Computed properties of PbAlS2F (P4/mmm)

The formula and the starting structure were drawn at random, so another structure may well be more stable.

We optimised the atoms and lattice with plane-wave PBEsol in VASP, keeping the symmetry. We then ran G0W0@PBE (VASP) and r2SCAN (VASP) on the result. For comparison we relaxed it with the machine-learned potential PET-MAD-S 1.6.

Computing times, on virtual CPUs of a shared server
Method | k-points | One run
PBEsol (VASP) | 7×7×9 | not given
r2SCAN (VASP) | 7×7×9 | not given
HSE06@PBE (GPAW) | 4×4×5 | 2.1 min on 2 CPUs
G0W0@PBE (VASP) | 3×3×4 | not given
PET-MAD-S 1.6 | n/a | under 1 s on 1 CPU
One run is the wall time to compute the 5-atom cell from scratch, at fixed geometry with those k-points, plus any analysis of its bands, orbitals and charges, which differs between methods.

The G0W0@PBE k-mesh misses a band edge, which was reached by a step of 0.39 eV along the PBEsol bands. Spin-orbit coupling is left out of the properties listed below, though the crystal holds Pb. The formation energy's elemental references include the S8 molecule.

The crystal is tetragonal (P4/mmm). Its primitive cell in extended XYZ format, in Å:
5
Lattice="4.7865 0 0 0 4.7865 0 0 0 3.7516" pbc="T T T"
F 0 0 1.876
Al 0 0 0
S 2.393 0 0
S 0 2.393 0
Pb 2.393 2.393 1.876

Al has 2 F at 1.88 and 4 S at 2.39 Å.

Property | Method and value
Band gap (eV) | PBEsol gives 0.20, G0W0@PBE gives 0.60, r2SCAN gives 0.65
Formation energy (eV/atom) | PBEsol gives −1.417, PET-MAD-S 1.6 gives −1.602
Volume per atom (Å³) | PBEsol gives 17.19, PET-MAD-S 1.6 gives 17.56
Bulk modulus (GPa) | PBEsol gives 94, PET-MAD-S 1.6 gives 93
Shear modulus (GPa) | PBEsol gives 60, PET-MAD-S 1.6 gives 63

The hybrid HSE06@PBE in the program GPAW disagrees on the band gap, giving 0.96 eV.

At 0 K, PET-MAD-S 1.6 finds a vibration that is very soft or unstable.